Relaxed structures: Cm B4C(010) on Pnma SrCaGe(101)

3 cells of B4C(010) on 2 of SrCaGe(101), with [102] along [010]; the film is strained by +3.7% and −0.2% in the plane and −0.5% along its normal. The learned potential PET-MAD placed the film on the substrate, for up to three pairs of terminations. DFT then relaxed up to 6 Å on each side of the interface, with the rest of the substrate held and the rest of the film rigid, and the same atoms of each slab alone.

The strained slab of Cm B4C(010) alone (216 B and 54 C atoms), relaxed in r2SCAN+rVV10:
270
Lattice="9.8453 0 0 0 12.1871 0 0 0 30.24" pbc="T T F"
B 5.771 3.739 6.629
B 2.49 7.802 6.628
B 9.053 11.864 6.628
B 0.166 0.826 6.988
B 6.73 4.889 6.988
B 3.448 8.951 6.988
B 8.305 0.987 7.23
B 5.023 5.049 7.23
B 1.742 9.112 7.23
B 4.661 2.812 7.46
B 1.379 6.874 7.46
B 7.943 10.936 7.46
B 7.326 3.46 7.614
B 4.044 7.523 7.614
B 0.763 11.585 7.614
C 1.218 0.856 8.086
C 7.562 2.007 8.068
C 7.782 4.918 8.086
C 4.281 6.07 8.068
C 4.5 8.981 8.086
C 0.999 10.132 8.068
B 2.735 1.227 8.245
B 5.901 1.697 8.191
B 9.299 5.29 8.245
B 2.62 5.76 8.191
B 6.017 9.352 8.245
B 9.183 9.822 8.191
B 5.423 0.016 8.331
C 3.266 2.799 8.259
B 2.142 4.079 8.331
C 9.829 6.862 8.259
B 8.705 8.141 8.331
C 6.547 10.924 8.259
B 3.833 0.093 9.102
B 0.552 4.155 9.102
B 7.115 8.218 9.102
B 4.886 2.796 9.204
B 1.604 6.859 9.204
B 8.168 10.921 9.204
B 0.329 1.119 9.497
B 8.451 1.779 9.476
B 6.892 5.182 9.497
B 5.169 5.841 9.476
B 3.611 9.244 9.497
B 1.887 9.904 9.476
B 5.173 1.153 9.684
B 3.54 1.756 9.705
B 1.891 5.215 9.685
B 0.259 5.819 9.705
B 8.455 9.277 9.684
B 6.822 9.881 9.705
B 8.791 0.078 10.05
B 9.797 2.836 10.021
B 5.509 4.141 10.05
B 6.515 6.898 10.021
B 2.228 8.203 10.05
B 3.233 10.961 10.021
B 0.551 0.02 10.937
B 7.647 1.164 10.942
B 1.101 1.74 10.949
C 8.267 2.781 10.932
B 7.115 4.083 10.937
B 4.365 5.226 10.941
B 7.665 5.802 10.949
C 4.985 6.844 10.932
B 3.833 8.145 10.938
B 1.083 9.289 10.941
B 4.383 9.865 10.949
C 1.703 10.906 10.932
C 6.074 0.888 10.975
C 2.674 2.085 10.998
B 2.705 3.521 10.982
C 2.793 4.95 10.975
C 9.237 6.148 10.998
B 9.268 7.583 10.982
C 9.356 9.013 10.975
C 5.955 10.21 10.998
B 5.986 11.646 10.981
B 8.769 0.07 11.865
B 9.809 2.821 11.852
B 5.487 4.132 11.865
B 6.527 6.883 11.852
B 2.205 8.194 11.865
B 3.245 10.946 11.852
B 5.212 1.134 12.316
B 3.541 1.762 12.301
B 1.931 5.197 12.316
B 0.259 5.824 12.301
B 8.494 9.259 12.316
B 6.823 9.886 12.301
B 0.291 1.136 12.378
B 8.463 1.764 12.391
B 6.854 5.198 12.378
B 5.182 5.826 12.391
B 3.573 9.261 12.378
B 1.9 9.889 12.391
B 3.844 0.066 12.83
B 4.887 2.821 12.837
B 0.562 4.129 12.83
B 1.605 6.884 12.837
B 7.125 8.191 12.83
B 8.169 10.946 12.837
B 5.452 0.004 13.737
C 1.126 0.89 13.738
B 2.71 1.157 13.738
B 6.034 1.715 13.736
C 7.621 2.082 13.738
C 3.332 2.75 13.736
B 7.593 3.517 13.741
B 2.17 4.066 13.737
C 7.69 4.953 13.738
B 9.273 5.219 13.738
B 2.752 5.778 13.736
C 4.339 6.144 13.738
C 0.051 6.813 13.736
B 4.311 7.579 13.741
B 8.734 8.128 13.737
C 4.408 9.015 13.738
B 5.991 9.282 13.738
B 9.315 9.84 13.736
C 1.057 10.207 13.738
C 6.614 10.875 13.736
B 1.029 11.642 13.741
B 3.846 0.07 14.647
B 4.886 2.821 14.634
B 0.564 4.132 14.647
B 1.604 6.883 14.634
B 7.128 8.194 14.647
B 8.168 10.946 14.634
B 0.29 1.134 15.098
B 8.464 1.762 15.084
B 6.853 5.197 15.098
B 5.182 5.824 15.084
B 3.571 9.259 15.098
B 1.9 9.886 15.084
B 5.213 1.136 15.16
B 3.541 1.764 15.173
B 1.932 5.198 15.16
B 0.259 5.826 15.173
B 8.495 9.261 15.16
B 6.822 9.889 15.173
B 8.766 0.066 15.612
B 9.809 2.821 15.62
B 5.484 4.129 15.612
B 6.528 6.884 15.62
B 2.203 8.191 15.612
B 3.246 10.946 15.62
B 0.529 0.004 16.52
C 6.049 0.89 16.52
B 7.632 1.157 16.52
B 1.111 1.715 16.519
C 2.698 2.082 16.52
C 8.255 2.75 16.519
B 2.67 3.517 16.523
B 7.093 4.066 16.52
C 2.767 4.953 16.52
B 4.351 5.219 16.52
B 7.674 5.778 16.519
C 9.262 6.144 16.52
C 4.973 6.813 16.519
B 9.234 7.579 16.523
B 3.811 8.128 16.52
C 9.331 9.015 16.52
B 1.069 9.282 16.52
B 4.393 9.84 16.519
C 5.98 10.207 16.52
C 1.691 10.875 16.519
B 5.952 11.642 16.523
B 8.769 0.07 17.43
B 9.809 2.821 17.416
B 5.487 4.132 17.43
B 6.527 6.883 17.416
B 2.205 8.194 17.43
B 3.245 10.946 17.416
B 0.291 1.136 17.942
B 5.212 1.134 17.88
B 3.541 1.762 17.866
B 1.931 5.197 17.88
B 6.854 5.198 17.942
B 0.259 5.824 17.866
B 3.573 9.261 17.942
B 8.494 9.259 17.88
B 6.823 9.886 17.866
B 8.463 1.764 17.955
B 5.182 5.826 17.955
B 1.9 9.889 17.955
B 3.844 0.066 18.394
B 4.887 2.821 18.402
B 0.562 4.129 18.394
B 1.605 6.884 18.402
B 7.125 8.191 18.394
B 8.169 10.946 18.402
B 5.473 0.005 19.316
C 1.147 0.883 19.274
B 2.715 1.167 19.301
B 6.03 1.728 19.301
C 7.604 2.074 19.265
C 3.333 2.772 19.324
B 7.632 3.512 19.272
B 2.192 4.067 19.316
C 7.711 4.945 19.274
B 9.278 5.229 19.301
B 2.748 5.791 19.301
C 4.323 6.136 19.265
C 0.051 6.835 19.324
B 4.35 7.574 19.272
B 8.755 8.13 19.316
C 4.429 9.008 19.274
B 5.997 9.291 19.301
B 9.312 9.853 19.301
C 1.041 10.198 19.265
C 6.615 10.897 19.324
B 1.068 11.636 19.272
B 3.857 0.068 20.194
B 4.877 2.833 20.231
B 0.575 4.131 20.194
B 1.595 6.895 20.231
B 7.139 8.193 20.194
B 8.159 10.957 20.231
B 0.258 1.165 20.567
B 8.469 1.747 20.567
B 6.821 5.228 20.567
B 5.187 5.809 20.567
B 3.539 9.29 20.567
B 1.905 9.872 20.567
B 5.255 1.113 20.743
B 1.973 5.175 20.743
B 8.537 9.238 20.743
B 3.519 1.771 20.751
B 0.238 5.833 20.751
B 6.801 9.896 20.751
B 9.79 2.806 21.068
B 6.509 6.869 21.068
B 3.227 10.931 21.068
B 8.762 0.088 21.175
B 5.481 4.151 21.175
B 2.199 8.213 21.175
B 0.513 0 21.88
B 7.076 4.063 21.88
B 3.794 8.125 21.88
B 7.651 1.242 22.005
C 8.211 2.781 22
B 4.369 5.304 22.005
C 4.929 6.844 22
B 1.087 9.366 22.005
C 1.648 10.906 22
B 0.999 1.693 22.051
C 2.613 2.021 22.131
B 7.563 5.755 22.051
C 9.177 6.083 22.131
B 4.281 9.818 22.051
C 5.895 10.145 22.131
C 6.135 0.873 22.154
C 2.853 4.935 22.154
C 9.417 8.997 22.154
B 2.393 3.494 22.518
B 8.956 7.556 22.518
B 5.674 11.619 22.518
B 9.588 2.737 22.816
B 6.307 6.8 22.816
B 3.025 10.862 22.816
B 3.431 1.081 22.953
B 0.149 5.143 22.953
B 6.712 9.206 22.953
B 5.082 0.859 23.271
B 1.8 4.922 23.271
B 8.364 8.984 23.271
B 0.804 3.753 23.552
B 7.368 7.816 23.552
B 4.086 11.878 23.552
